Relaxed structures: amorphous SiO2/HfO2 with an oxide layer of 75% Sc and 25% Na

Each slab has the added oxide between SiO2 below and HfO2 above. Learned potentials melted, quenched and relaxed it. DFT then relaxed only its middle, for up to 12 steps.

A slab (Hf24Na2O106Sc6Si24), relaxed in r2SCAN:
162
Lattice="10.5 0 0 0 10.5 0 0 0 29" pbc="T T F"
O 5.556 5.339 5.488
O 2.915 6.08 5.515
O 3.831 10.454 5.528
O 4.749 7.971 5.609
O 6.627 9.704 5.632
O 1.243 9.675 5.763
O 7.293 3.114 6.04
Si 4.431 6.442 5.994
O 9.223 9.119 6.03
O 1.045 4.351 6.149
O 0.517 7.113 6.147
Si 5.069 9.499 6.067
Si 2.395 0.167 6.326
O 1.891 1.73 6.381
Si 1.555 5.878 6.405
O 9.864 2.401 6.452
Si 6.113 4.17 6.487
Si 0.204 8.68 6.539
Si 7.862 9.688 6.708
Si 0.844 2.901 6.885
Si 8.362 2.306 7.018
O 4.822 3.277 6.959
O 8.015 0.734 7.197
O 4.457 6.346 7.608
O 5.171 9.845 7.666
O 6.718 4.893 7.825
O 2.683 10.059 7.813
O 7.599 8.615 7.923
O 1.917 5.953 7.986
O 0.293 8.938 8.146
Si 4.509 2.993 8.539
O 8.348 3.036 8.489
O 0.941 3.118 8.499
Si 4.021 10.445 8.648
O 3.85 1.557 8.738
Si 3.371 5.82 8.671
Si 7.117 3.914 9.069
O 3.652 4.265 9.088
O 5.892 2.927 9.387
O 0.895 0.668 9.513
Si 8.001 8.915 9.527
Si 0.514 9.586 9.623
Si 0.396 2.193 9.885
O 3.334 6.649 10.029
O 9.543 9.052 10.131
O 4.132 9.803 10.12
O 7.423 10.302 10.145
O 7.318 7.613 10.157
O 9.353 1.694 10.324
O 7.516 4.899 10.265
O 1.653 9.074 10.692
Si 7.067 6.311 11.028
O 0.816 3.081 11.141
Si 8.237 0.869 11.154
Na 9.792 4.971 11.201
O 3.718 2.756 11.32
O 5.507 6.22 11.42
Si 3.126 9.37 11.374
Si 3.921 6.504 11.531
O 7.019 1.821 11.595
Hf 5.134 1.593 12.066
O 3.609 7.99 12.11
O 7.995 6.204 12.292
O 3.416 0.07 12.426
O 3.27 5.285 12.379
O 8.823 0.099 12.475
Si 3.679 3.711 12.652
O 5.322 3.633 12.913
O 8.991 3.604 12.868
Sc 0.373 3.088 13.206
Sc 7.33 4.39 13.267
O 2.849 2.798 13.741
O 5.283 1.229 13.944
Na 8.71 7.574 13.894
Si 9.256 0.37 14.06
O 10.485 1.388 14.117
O 0.908 4.754 14.135
Sc 3.191 0.734 14.482
O 9.804 9.424 14.688
O 7.715 5.805 14.78
O 7.921 0.688 14.923
O 1.886 9.84 15.168
O 6.896 3.491 15.334
O 0.559 7.38 15.627
Hf 6.299 1.568 15.743
Si 0.591 9.034 15.677
Si 7.87 4.699 15.899
Hf 0.684 5.406 15.896
O 4.468 0.421 16.041
O 9.401 4.111 15.987
O 2.295 5.108 17.136
O 0.116 9.353 17.258
O 7.646 1.585 17.443
O 7.623 5.274 17.418
O 5.308 2.386 17.466
O 2.718 1.858 17.644
O 2.637 8.779 17.63
O 4.871 5.402 17.718
O 5.149 8.744 17.749
O 10.246 1.819 17.841
O 10.248 5.48 17.802
O 8.035 8.829 17.76
Hf 3.718 0.003 17.895
Hf 9.039 0.148 18.046
Hf 3.683 3.619 17.966
Sc 9.164 3.491 18.066
Sc 8.9 7.045 18.144
Hf 3.868 7.168 18.074
Sc 1.243 1.862 19.216
Hf 6.405 1.887 19.168
Hf 6.34 5.25 19.184
Hf 1.183 8.896 19.168
Hf 6.525 8.857 19.211
O 7.54 3.575 19.343
Hf 1.12 5.329 19.271
O 2.308 7.003 19.337
O 2.274 0.058 19.407
O 2.346 3.732 19.422
O 7.455 6.97 19.434
O 5.016 0.219 19.486
O 7.556 0.151 19.496
O 10.26 7.273 19.618
O 4.979 3.607 19.654
O 10.306 3.699 19.695
O 4.993 7.106 19.7
O 10.22 10.402 19.654
O 0.91 1.868 21.32
O 6.16 1.869 21.318
O 0.911 5.369 21.322
O 6.161 5.37 21.32
O 0.914 8.863 21.325
O 6.162 8.866 21.32
O 3.633 1.877 21.514
O 8.883 1.867 21.512
O 3.632 5.379 21.516
O 8.884 5.372 21.516
O 3.633 8.874 21.515
O 8.885 8.868 21.515
Hf 4.748 0.124 21.801
Hf 9.999 0.119 21.802
Hf 4.748 3.627 21.802
Hf 9.998 3.62 21.802
Hf 4.751 7.126 21.804
Hf 10.002 7.12 21.807
Hf 2.163 1.875 22.904
Hf 7.411 1.868 22.902
Hf 2.163 5.375 22.908
Hf 7.413 5.369 22.905
Hf 2.166 8.873 22.909
Hf 7.414 8.868 22.905
O 0.868 0.125 23.277
O 3.309 0.126 23.326
O 6.116 0.123 23.276
O 8.558 0.118 23.327
O 0.867 3.625 23.278
O 3.309 3.626 23.328
O 6.117 3.623 23.276
O 8.558 3.617 23.326
O 0.872 7.119 23.283
O 3.315 7.127 23.335
O 6.121 7.12 23.278
O 8.563 7.12 23.333

A slab (Hf24Na2O106Sc6Si24), relaxed in r2SCAN:
162
Lattice="10.5 0 0 0 10.5 0 0 0 29" pbc="T T F"
O 7.792 6.409 5.491
O 9.318 0.576 5.604
O 6.5 4.325 5.644
O 5.131 6.697 5.599
O 0.735 9.336 5.628
O 4.4 3.028 5.681
O 9.634 3.344 5.775
O 7.236 1.981 5.929
O 1.735 3.892 5.866
O 2.828 7.731 5.888
O 10.344 5.91 5.982
Si 6.416 5.857 6.065
Si 5.953 2.95 6.246
O 9.013 8.357 6.244
Si 8.843 1.992 6.265
Si 9.833 9.723 6.341
Si 0.259 4.372 6.385
Si 9.035 6.769 6.446
Si 2.049 9.017 6.486
Si 3.193 3.701 6.594
O 2.794 10.474 6.593
Si 3.943 6.858 6.701
O 3.531 5.275 7.075
O 3.059 2.506 7.716
O 6.294 5.914 7.695
O 9.304 1.963 7.834
O 5.747 2.725 7.835
Si 2.815 0.906 7.946
O 4.352 7.884 7.938
O 9.842 10.011 7.941
O 0.318 4.396 8.013
O 8.743 6.346 8.019
O 1.593 8.544 7.968
O 1.346 0.961 8.637
Si 10.226 0.905 8.668
O 3.918 0.04 8.831
Si 7.461 5.685 8.797
O 7.516 4.09 9.114
Si 4.163 8.931 9.188
Si 6.372 2.962 9.332
O 0.934 6.587 9.276
Si 0.958 4.989 9.369
Si 1.348 8.111 9.493
O 2.405 4.489 9.857
O 5.527 8.816 10.026
O 7.049 6.506 10.079
O 2.902 8.313 10.093
O 9.963 1.031 10.237
O 7.184 1.862 10.204
O 5.091 3.308 10.295
O 10.457 4.566 10.611
O 0.475 8.78 10.649
Na 1.404 2.357 10.766
Si 6.11 7.544 10.884
Sc 3.397 5.398 11.387
O 4.858 6.738 11.478
O 3.453 1.525 11.593
Si 7.44 1.838 11.835
Si 4.604 2.688 11.76
O 7.241 8.276 11.808
Sc 9.933 10.294 11.806
Si 0.061 5.494 11.95
O 1.538 6.208 12.04
O 9.284 6.462 11.987
O 8.068 0.457 12.281
O 1.375 0.038 12.425
Sc 2.044 8.44 12.379
O 5.908 1.993 12.458
O 8.316 3.079 12.494
O 3.92 3.926 12.493
O 3.715 9.585 12.69
Si 2.928 0.49 12.795
Si 8.419 7.619 12.754
Na 6.049 9.902 13.129
O 10.493 4.451 13.241
O 9.489 8.751 13.2
Si 9.362 3.264 13.732
O 7.501 7.028 13.905
O 10.202 1.931 14.011
O 1.516 8.051 14.138
O 2.917 1.228 14.197
O 2.895 5.87 14.888
O 8.722 3.958 15.069
Sc 1.013 5.271 15.074
Sc 1.258 1.484 15.214
O 9.764 6.511 15.199
Hf 10.472 8.443 15.292
O 5.638 5.832 15.39
O 1.8 3.442 15.513
Hf 7.721 5.895 15.472
Si 4.125 5.982 15.884
O 8.892 9.429 15.975
O 1.268 10.013 16.144
O 3.794 7.229 16.963
O 4.017 4.78 17.075
O 0.419 4.856 17.104
O 7.573 7.109 17.085
O 0.39 2.181 17.201
O 7.37 4.672 17.211
O 0.637 7.659 17.172
O 3.908 2.322 17.316
O 7.45 2.293 17.305
Hf 2.431 8.898 17.441
Hf 9.164 3.533 17.521
Hf 2.183 3.585 17.51
O 4.072 9.982 17.52
Hf 5.705 3.376 17.65
Hf 8.292 8.911 17.736
O 6.761 9.949 18.188
Hf 0.426 6.285 18.68
O 9.341 10.325 18.733
Hf 3.817 0.922 18.765
Hf 0.398 0.974 18.847
Hf 7.356 6.06 18.839
Hf 4.001 6.234 18.83
Sc 7.543 1.042 18.877
O 9.209 5.025 18.9
O 2.186 5.096 18.883
O 1.996 10.27 18.887
O 5.634 4.804 19.052
O 5.635 2.063 19.225
O 2.161 2.311 19.215
O 9.096 7.541 19.222
O 2.33 7.601 19.203
O 9.277 2.389 19.251
O 5.702 7.347 19.277
O 0.443 1.113 20.924
O 3.941 1.114 20.924
O 7.442 1.115 20.926
O 0.443 6.364 20.916
O 3.944 6.365 20.916
O 7.445 6.365 20.918
O 0.444 3.64 21.114
O 3.94 3.64 21.111
O 7.442 3.641 21.114
O 0.443 8.892 21.114
O 3.948 8.893 21.113
O 7.446 8.894 21.11
Hf 2.192 2.523 21.406
Hf 5.691 2.526 21.404
Hf 9.192 2.525 21.405
Hf 2.196 7.777 21.397
Hf 5.696 7.777 21.397
Hf 9.194 7.776 21.4
Hf 0.445 5.112 22.501
Hf 3.942 5.113 22.499
Hf 7.443 5.113 22.501
Hf 0.444 10.36 22.508
Hf 3.946 10.36 22.507
Hf 7.445 10.361 22.507
O 2.191 1.153 22.882
O 5.689 1.157 22.88
O 9.195 1.155 22.88
O 2.194 3.963 22.931
O 5.691 3.967 22.925
O 9.192 3.965 22.929
O 2.192 6.405 22.869
O 5.693 6.408 22.871
O 9.196 6.406 22.873
O 2.196 9.211 22.927
O 5.698 9.214 22.929
O 9.192 9.212 22.932

A slab (Hf24Na2O106Sc6Si24), relaxed in r2SCAN:
162
Lattice="10.5 0 0 0 10.5 0 0 0 29" pbc="T T F"
O 3.676 7.601 5.408
O 3.082 10.198 5.542
O 5.307 5.463 5.623
O 2.122 2.226 5.705
O 2.661 4.949 5.698
O 0.123 4.007 5.9
O 5.762 9.239 5.915
Si 3.829 6.07 6.005
O 0.396 0.261 6.133
O 7.292 7.121 6.148
Si 4.127 9.036 6.087
O 7.866 4.524 6.157
O 8.358 9.813 6.212
Si 1.979 0.696 6.28
O 8.884 2.026 6.258
Si 1.704 3.715 6.261
Si 6.698 5.622 6.504
Si 9.169 3.607 6.582
Si 7.172 8.71 6.581
Si 9.377 0.523 6.71
O 3.804 6.419 7.588
O 4.008 9.13 7.704
O 2.336 0.606 7.875
O 1.901 3.538 7.864
O 6.119 5.39 8.056
O 9.402 3.874 8.167
O 7.287 8.563 8.214
O 9.405 0.626 8.337
O 8.967 6.445 8.451
Si 3.455 10.267 8.699
Si 4.685 5.792 8.779
Si 9.754 5.168 9.072
O 0.86 5.498 9.124
Si 8.414 7.812 9.125
O 4.608 0.813 9.222
O 3.854 4.518 9.316
O 9.687 8.811 9.316
Si 2.482 3.646 9.42
Si 9.551 10.374 9.817
O 4.977 6.805 9.982
O 2.872 9.474 9.988
O 2.769 2.204 10.065
O 9.101 4.923 10.546
Si 4.208 1.628 10.57
O 8.06 7.377 10.638
Si 1.311 5.787 10.701
O 8.188 10.365 10.809
O 0.182 0.363 10.855
O 1.769 4.243 10.86
O 2.522 6.785 10.978
O 5.147 2.779 11.12
Si 8.993 6.304 11.413
Si 4.12 6.813 11.351
O 0.132 6.526 11.623
Si 3.263 9.566 11.555
O 3.964 0.514 11.759
O 4.259 8.32 11.996
O 4.488 5.651 12.357
Si 8.221 10.295 12.446
O 1.966 9.411 12.508
O 8.145 6.225 12.731
Sc 5.178 3.746 12.793
Sc 0.468 0.336 12.852
O 8.996 1.16 13.03
O 9.236 9.192 13.123
O 6.728 10.08 13.093
O 6.305 2.096 13.592
Sc 1.44 7.901 13.865
O 1.912 1.511 13.975
O 6.273 4.998 14.131
Si 7.768 5.63 14.136
Na 5.09 7.581 14.127
Si 6.011 0.595 14.2
Sc 8.259 2.378 14.497
O 4.071 3.277 14.471
O 8.746 4.391 14.487
O 4.545 0.078 14.644
O 10.467 7.108 14.768
O 0.757 9.673 14.777
Si 2.631 2.626 14.906
O 3.011 8.248 15.035
O 1.821 4.013 15.212
Sc 9.266 8.45 15.175
O 7.84 6.773 15.302
Hf 2.631 10.204 15.433
O 7.061 0.591 15.484
O 4.33 6.134 15.819
Hf 5.263 4.4 15.947
O 6.953 3.189 16.003
O 9.323 1.843 16.169
O 2.862 1.709 16.275
Si 1.326 4.723 16.592
Sc 8.38 4.815 16.558
O 10.284 4.343 16.733
O 1.73 6.217 16.947
Hf 3.46 7.306 17.119
Hf 7.537 1.603 17.234
O 6.413 5.436 17.296
O 2.433 9.345 17.328
O 8.439 8.744 17.487
O 4.731 3.389 17.621
O 5.268 8.324 17.733
O 1.783 3.715 17.814
Hf 10.357 2.603 18.02
O 8.365 3.378 18.009
O 8.799 6.092 18.144
Hf 7.068 7.244 18.106
Hf 3.175 2.302 18.349
O 6.559 0.407 18.532
O 9.114 1.011 18.57
O 1.317 1.262 18.642
O 3.896 6.084 18.661
O 3.736 0.579 19.164
Hf 8.686 9.745 19.229
Hf 5.164 4.719 19.341
Hf 5.177 9.672 19.309
Hf 1.865 9.9 19.271
Hf 8.369 4.686 19.54
Na 1.806 5.436 19.471
O 6.742 6.07 19.727
O 0.018 9.032 19.695
O 10.205 3.611 19.775
O 6.99 8.645 19.809
O 3.367 8.654 19.846
O 3.56 3.47 19.908
O 6.785 3.474 19.914
O 1.659 4.676 21.513
O 5.161 4.679 21.515
O 8.65 4.678 21.517
O 1.657 9.925 21.509
O 5.157 9.928 21.503
O 8.648 9.927 21.505
O 1.661 2.148 21.702
O 5.158 2.151 21.707
O 8.656 2.151 21.705
O 1.66 7.398 21.704
O 5.163 7.397 21.708
O 8.659 7.397 21.704
Hf 3.41 3.264 21.995
Hf 6.907 3.267 21.998
Hf 10.409 3.264 21.994
Hf 3.412 8.511 21.988
Hf 6.909 8.513 21.989
Hf 10.409 8.512 21.99
Hf 1.659 0.675 23.092
Hf 5.157 0.673 23.091
Hf 8.655 0.677 23.091
Hf 1.66 5.927 23.096
Hf 5.161 5.926 23.101
Hf 8.658 5.928 23.1
O 3.406 1.82 23.521
O 6.907 1.822 23.521
O 10.41 1.821 23.514
O 3.409 4.63 23.47
O 6.906 4.63 23.479
O 10.41 4.63 23.468
O 3.41 7.072 23.519
O 6.912 7.075 23.523
O 10.41 7.073 23.519
O 3.411 9.877 23.462
O 6.904 9.88 23.463
O 10.402 9.88 23.461

A slab (Hf24Na2O106Sc6Si24), relaxed in r2SCAN:
162
Lattice="10.5 0 0 0 10.5 0 0 0 29" pbc="T T F"
O 2.317 4.683 5.349
O 4.77 3.497 5.542
O 10.159 4.002 5.511
O 4.715 6.122 5.619
O 7.372 3.883 5.901
Si 3.841 4.795 5.941
O 1.594 2.268 6.122
Si 1.159 3.825 6.137
O 6.919 7.622 6.153
O 6.469 1.469 6.374
Si 6.066 3.047 6.425
O 2.811 0.039 6.495
Si 8.874 3.632 6.463
O 8.157 9.908 6.495
Si 5.41 7.195 6.629
O 4.389 8.449 6.697
O 8.982 2.022 6.756
O 9.612 7.793 6.909
Si 8.081 8.376 7.037
Si 7.846 0.887 7.052
Si 2.26 1.358 7.271
Si 3.17 9.232 7.388
O 3.602 4.779 7.54
O 1.856 8.238 7.555
O 1.033 4.197 7.724
O 8.996 4.578 7.785
O 5.712 3.369 7.997
Si 0.318 7.854 8.03
O 3.384 2.216 8.083
O 5.585 6.609 8.144
O 1.217 0.791 8.374
Si 4.162 3.597 8.482
O 7.768 0.681 8.637
Si 10.361 4.846 8.638
O 7.567 8.204 8.596
O 0.245 6.421 8.804
O 3.718 9.927 8.764
O 10.392 9.069 9.006
Si 6.59 7.012 9.315
Si 0.437 0.05 9.587
O 5.573 1.174 9.61
O 9.857 1.28 9.822
O 3.804 4.057 9.949
Si 7.124 1.085 10.042
O 10.221 4.003 10.025
O 7.126 5.58 10.04
Si 4.267 0.332 10.082
O 7.831 2.862 10.2
O 5.595 7.654 10.36
Si 9.505 2.635 10.533
O 3.574 1.62 10.944
Si 7.074 4.234 10.971
O 1.168 10.446 11.004
Si 4.09 3.163 11.259
O 4.678 9.836 11.259
O 7.566 0.45 11.367
O 5.697 3.529 11.45
Si 4.982 8.302 11.685
O 9.718 2.462 12.143
O 3.478 7.776 12.129
O 8.062 4.427 12.245
O 3.187 3.776 12.431
O 6.044 7.97 12.831
Sc 1.241 0.691 12.882
Na 7.95 9.615 13.053
Si 8.766 3.296 13.224
Si 2.695 8.365 13.425
O 2.641 9.977 13.507
O 1.183 7.754 13.672
O 10.402 10.133 13.885
Si 3.134 3.43 14.032
O 7.616 2.529 14.071
O 5.802 10.222 14.234
O 1.896 2.346 14.256
O 4.563 2.805 14.358
O 9.747 3.733 14.424
Si 0.095 8.687 14.599
Sc 5.505 8.369 14.698
O 3.513 7.845 14.764
O 9.196 7.925 14.789
Hf 5.84 1.441 15.017
O 2.696 4.709 14.959
Na 2.943 0.05 15.821
Sc 1.015 3.742 15.768
Sc 2.014 6.71 15.817
Hf 8.435 3.165 16.044
O 0.366 5.593 15.969
O 0.967 8.652 15.996
O 7.697 4.996 16.169
Sc 9.011 6.574 16.288
O 7.304 1.593 16.373
O 6.325 8.091 16.366
O 4.874 1.061 16.7
O 10.191 2.612 16.866
O 2.139 3.01 17.685
O 2.41 7.21 17.715
O 10.122 7.171 17.854
O 10.049 10.345 17.948
O 2.139 10.429 17.958
O 7.716 3.286 18.055
Sc 6.538 5.066 18.128
O 7.735 6.786 18.06
Hf 6.2 1.683 18.206
Hf 0.801 8.699 18.22
Hf 0.787 1.504 18.25
O 5.098 3.6 18.317
Hf 6.308 8.307 18.303
O 7.077 10.249 18.271
O 5.167 6.48 18.636
O 4.561 8.867 19.164
Hf 3.37 3.245 19.282
Hf 3.415 6.937 19.421
O 4.588 1.413 19.472
Hf 8.677 10.335 19.538
O 9.998 5.028 19.59
Hf 9.036 6.818 19.608
Hf 3.366 10.377 19.583
O 9.909 1.716 19.66
Hf 8.848 3.465 19.704
O 9.984 8.671 19.846
O 2.718 5.081 19.857
O 2.067 1.628 19.972
O 7.379 1.599 20.031
O 7.403 5.047 20.026
O 7.468 8.491 20.041
O 2.117 8.586 19.971
O 3.323 3.338 21.668
O 8.574 3.335 21.672
O 3.319 6.846 21.666
O 8.571 6.834 21.67
O 3.325 10.337 21.664
O 8.576 10.33 21.672
O 0.798 3.338 21.86
O 6.05 3.337 21.866
O 0.794 6.839 21.86
O 6.046 6.837 21.863
O 0.799 10.337 21.859
O 6.051 10.336 21.865
Hf 1.916 1.588 22.149
Hf 1.915 8.588 22.148
Hf 7.166 1.586 22.158
Hf 1.912 5.09 22.151
Hf 7.162 5.088 22.156
Hf 7.164 8.586 22.155
Hf 4.578 10.335 23.25
Hf 4.578 3.336 23.252
Hf 9.83 3.335 23.253
Hf 4.575 6.838 23.251
Hf 9.828 6.837 23.252
Hf 9.833 10.334 23.252
O 3.287 1.589 23.621
O 8.539 1.588 23.627
O 3.283 5.092 23.622
O 8.537 5.088 23.626
O 3.286 8.593 23.622
O 8.537 8.586 23.628
O 0.479 1.585 23.673
O 5.727 1.586 23.678
O 0.477 5.087 23.675
O 5.724 5.087 23.678
O 0.479 8.587 23.675
O 5.726 8.584 23.678

A slab (Hf24Na2O106Sc6Si24), relaxed in r2SCAN:
162
Lattice="10.5 0 0 0 10.5 0 0 0 29" pbc="T T F"
O 1.498 8.148 5.337
O 9.318 9.075 5.439
O 4.139 8.991 5.467
O 6.758 9.815 5.706
O 3.448 6.298 5.757
Si 2.994 7.885 5.94
Si 0.307 8.926 6.128
O 0.81 10.486 6.231
Si 5.265 9.789 6.393
Si 8.231 9.89 6.365
O 5.073 0.924 6.567
O 8.931 0.849 6.757
O 4.364 3.748 6.798
O 0.397 2.699 7.009
Si 3.603 5.219 7.018
Si 0.012 1.104 7.12
Si 4.455 2.186 7.404
O 2.082 4.79 7.448
O 2.825 8.132 7.548
O 10.45 8.149 7.546
O 2.952 1.601 7.603
O 5.263 8.869 7.77
O 8.076 9.159 7.798
Si 1.056 3.74 8.118
O 4.382 6.175 8.126
O 8.307 6.559 8.217
Si 4.171 7.804 8.406
Si 9.045 8.014 8.376
O 0.596 0.721 8.618
O 5.297 2.321 8.803
Si 2.056 1.378 8.936
O 6.665 4.502 8.918
O 10.365 4.466 8.925
O 1.788 2.931 9.337
Si 7.521 5.788 9.42
Si 5.832 3.414 9.885
O 9.521 8.19 9.924
O 4.022 7.979 9.982
O 2.74 0.603 10.119
O 9.367 2.561 10.345
Si 9.709 4.149 10.329
O 6.78 6.909 10.328
O 8.467 5.122 10.53
O 4.548 4.126 10.595
O 9.826 -0.001 11.07
O 6.597 2.671 11.158
Si 9.569 8.935 11.354
Si 9.746 1.536 11.547
O 0.152 4.63 11.51
Si 4.199 8.435 11.52
Si 3.287 0.639 11.636
O 4.438 10.023 11.578
Si 6.955 7.321 11.903
O 3.852 2.062 12.089
Si 3.956 3.701 12.066
O 8.167 8.451 12.067
O 0.614 2.141 12.194
O 2.454 4.164 12.335
O 5.476 7.827 12.265
O 2.851 8.037 12.336
O 0.267 8.522 12.42
Si 0.948 3.709 12.55
O 2.125 0.036 12.603
O 8.549 1.548 12.6
Si 7.011 2.041 12.643
O 7.288 6.206 13.014
Si 1.739 9.011 13.009
O 6.15 0.725 13.073
O 4.853 4.384 13.192
O 7.028 3.065 13.893
Na 9.225 7.112 13.91
O 0.333 4.09 13.962
Hf 6.355 4.974 14.354
Si 5.697 0.286 14.579
O 1.827 9.012 14.631
O 5.121 9.29 14.902
O 4.481 1.229 15.085
O 8.18 4.864 15.385
O 7.029 0.607 15.486
O 9.543 8.708 15.481
O 2.694 4.46 15.578
O 2.068 1.676 15.746
Hf 10.043 4.422 15.652
O 9.412 2.416 15.894
O 5.723 6.239 15.896
Sc 3.054 10.422 15.913
O 5.664 3.706 16.023
Sc 7.4 2.61 16.148
Sc 3.723 2.942 16.075
O 0.428 6.226 16.059
Hf 0.772 8.22 16.311
Sc 4.857 7.971 16.496
Sc 8.293 9.86 16.458
O 2.896 7.402 16.796
Hf 0.469 1.573 16.881
Sc 2.204 5.51 17.056
O 1.422 10.12 17.155
O 0.603 3.68 17.326
O 4.266 9.665 17.441
O 9.537 0.27 17.604
Hf 5.77 5.094 17.655
O 7.01 9.16 17.801
O 3.999 1.738 17.94
O 7.419 3.997 17.905
O 7.079 1.472 18.003
O 3.86 4.418 17.971
O 0.026 8.223 18.165
Hf 5.525 0.247 18.547
O 5.753 6.936 18.492
O 0.702 1.674 18.945
O 0.924 5.676 18.946
Hf 0.252 10.142 19.195
Hf 0.377 3.703 19.32
Na 3.651 8.014 19.438
Hf 7.194 2.819 19.53
Hf 3.956 2.967 19.491
Hf 7.204 8.04 19.463
O 8.656 6.659 19.597
O 5.634 4.146 19.823
Hf -0.001 7.167 19.844
O 5.487 1.665 20.03
O 9.02 3.561 20.044
O 1.648 8.974 20.021
O 9.08 9.239 20.033
O 5.633 9.294 20.012
O 2.167 3.653 20.099
O 0.251 0.271 21.662
O 3.736 0.263 21.657
O 7.256 0.265 21.662
O 0.252 5.52 21.657
O 3.752 5.516 21.66
O 7.234 5.519 21.662
O 3.745 2.987 21.843
O 7.24 2.993 21.85
O 0.251 8.243 21.849
O 0.246 2.997 21.86
O 3.749 8.239 21.851
O 7.252 8.243 21.859
Hf 1.999 4.11 22.141
Hf 5.491 4.112 22.145
Hf 8.993 4.108 22.142
Hf 1.999 9.361 22.143
Hf 5.499 9.354 22.141
Hf 9.002 9.362 22.148
Hf 0.247 1.524 23.246
Hf 3.743 1.523 23.238
Hf 7.243 1.526 23.24
Hf 0.251 6.776 23.24
Hf 3.748 6.772 23.244
Hf 7.247 6.772 23.246
O 1.995 0.232 23.618
O 5.493 0.232 23.605
O 9.001 0.234 23.62
O 2 5.483 23.612
O 5.493 5.48 23.623
O 8.996 5.483 23.608
O 2 2.675 23.669
O 5.49 2.673 23.669
O 8.989 2.673 23.668
O 1.998 7.925 23.67
O 5.497 7.922 23.671
O 9.003 7.922 23.672

A slab (Hf24Na2O106Sc6Si24), relaxed in r2SCAN:
162
Lattice="10.5 0 0 0 10.5 0 0 0 29" pbc="T T F"
O 9.98 6.447 5.41
O 8.835 9.25 5.431
O 8.344 1.584 5.837
O 1.002 4.284 5.756
Si 9.176 7.733 6.048
O 4.013 0.08 6.211
O 3.7 4.014 6.173
O 8.813 4.104 6.151
O 7.734 7.048 6.24
O 5.351 8.254 6.204
O 2.123 1.965 6.277
Si 10.143 5.045 6.25
Si 8.335 0.041 6.359
O 6.27 3.27 6.422
Si 2.203 3.553 6.582
O 1.362 9.98 6.635
Si 7.845 2.907 6.673
O 6.756 10.362 6.699
O 5.545 5.747 6.792
Si 5.262 9.753 6.828
Si 2.582 0.539 6.864
Si 6.294 7.138 6.921
Si 5.084 4.227 6.99
O 10.095 8.07 7.345
O 9.394 0.018 7.614
Si 0.196 9.522 7.7
O 10.331 5.324 7.853
O 1.98 3.914 8.17
O 7.871 2.614 8.287
O 4.989 9.603 8.415
O 2.798 0.661 8.463
O 6.611 7.559 8.469
O 4.756 4.007 8.559
Si 0.583 4.335 8.899
O 10.26 2.956 9.072
O 0.914 9.46 9.149
Si 5.863 8.651 9.422
Si 8.816 2.441 9.576
Si 2.148 10.383 9.742
O 8.841 0.919 10.088
Si 4.497 4.071 10.16
O 0.785 5.166 10.233
O 6.867 9.645 10.225
O 4.909 7.758 10.379
O 4.002 2.571 10.581
O 3.119 9.487 10.642
O 1.75 1.06 10.793
O 8.326 3.387 10.787
O 3.332 5.07 10.752
O 5.91 4.424 10.859
Si 8.146 10.281 11.009
Na 9.932 6.897 11.383
Si 2.765 2.109 11.508
Si 1.845 4.898 11.464
Si 3.922 8.392 11.529
O 9.088 9.067 11.498
Si 7.32 4.319 11.638
O 1.793 3.331 11.904
O 7.982 5.735 12.066
O 7.899 0.52 12.473
O 3.001 7.564 12.498
O 5.072 9.029 12.546
O 1.116 5.731 12.596
O 3.363 1.519 12.883
O 7.109 3.689 13.157
Sc 8.883 9.325 13.478
O 5.54 6.454 13.701
Si 5.603 8.036 13.693
Sc 7.486 1.815 13.997
Sc 7.324 5.654 13.982
O 7.209 8.292 14.009
O 0.002 8.412 13.969
Sc 1.968 6.725 14.074
Na 1.218 1.275 14.263
Si 4.1 1.488 14.339
O 5.672 1.29 14.412
O 3.111 5.254 14.672
O 3.34 0.188 14.953
O 1.129 3.385 15.105
O 5.019 8.678 15.132
O 8.215 0.161 15.247
O 3.663 2.764 15.212
O 8.663 2.674 15.499
Si 2.615 3.991 15.501
O 2.372 8.302 15.483
O 8.485 5.501 15.613
Si 3.585 9.3 15.734
O 0.783 5.971 15.888
Sc 0.319 8.69 15.882
Hf 10.02 4.228 16.029
O 0.78 0.128 16.131
Hf 7.002 9.038 16.071
O 8.788 8.294 16.283
Hf 8.415 1.29 17.074
O 2.56 4.293 17.141
O 6.595 7.392 17.107
O 3.958 9.654 17.266
O 10.242 2.557 17.514
O 6.804 10.397 17.471
Hf 8.514 6.699 17.645
O 6.734 2.326 17.688
O 0.168 7.699 17.69
Hf 1.199 0.973 17.848
O 3.323 7.071 17.811
O 3.165 1.731 17.874
O 9.908 5.09 17.943
Hf 1.565 6.159 17.871
Hf 5.045 0.797 18.221
Sc 5.26 6.376 18.241
O 9.665 0.089 18.326
O 7.215 5.324 18.509
O 4.756 4.572 18.875
O 1.65 9.931 18.98
Hf 3.151 3.422 19.1
Hf 6.62 3.589 19.249
Hf 10.309 3.607 19.329
Hf 3.361 8.671 19.253
Hf 10.34 8.874 19.313
O 1.571 4.77 19.391
O 8.743 7.586 19.456
O 4.674 10.146 19.637
O 1.308 2.235 19.653
O 4.972 2.272 19.709
O 8.49 2.715 19.676
O 1.509 7.522 19.748
O 4.907 7.438 19.785
O 3.207 3.477 21.374
O 6.712 3.481 21.376
O 10.209 3.478 21.371
O 3.223 8.731 21.382
O 6.718 8.732 21.386
O 10.213 8.727 21.383
O 3.213 0.955 21.572
O 6.714 0.958 21.578
O 10.214 0.954 21.565
O 3.213 6.207 21.569
O 6.713 6.208 21.576
O 10.214 6.207 21.569
Hf 1.463 2.072 21.856
Hf 4.963 2.073 21.862
Hf 8.465 2.073 21.859
Hf 1.464 7.323 21.864
Hf 4.965 7.324 21.868
Hf 8.465 7.326 21.869
Hf 3.21 4.737 22.955
Hf 6.712 4.738 22.96
Hf 10.211 4.736 22.954
Hf 3.215 9.989 22.963
Hf 6.715 9.99 22.967
Hf 10.216 9.991 22.961
O 1.46 3.447 23.324
O 4.961 3.447 23.329
O 8.463 3.449 23.328
O 1.467 8.698 23.333
O 4.965 8.7 23.338
O 8.465 8.7 23.341
O 1.462 0.64 23.387
O 4.962 0.64 23.392
O 8.469 0.641 23.389
O 1.462 5.887 23.385
O 4.959 5.887 23.391
O 8.464 5.888 23.389
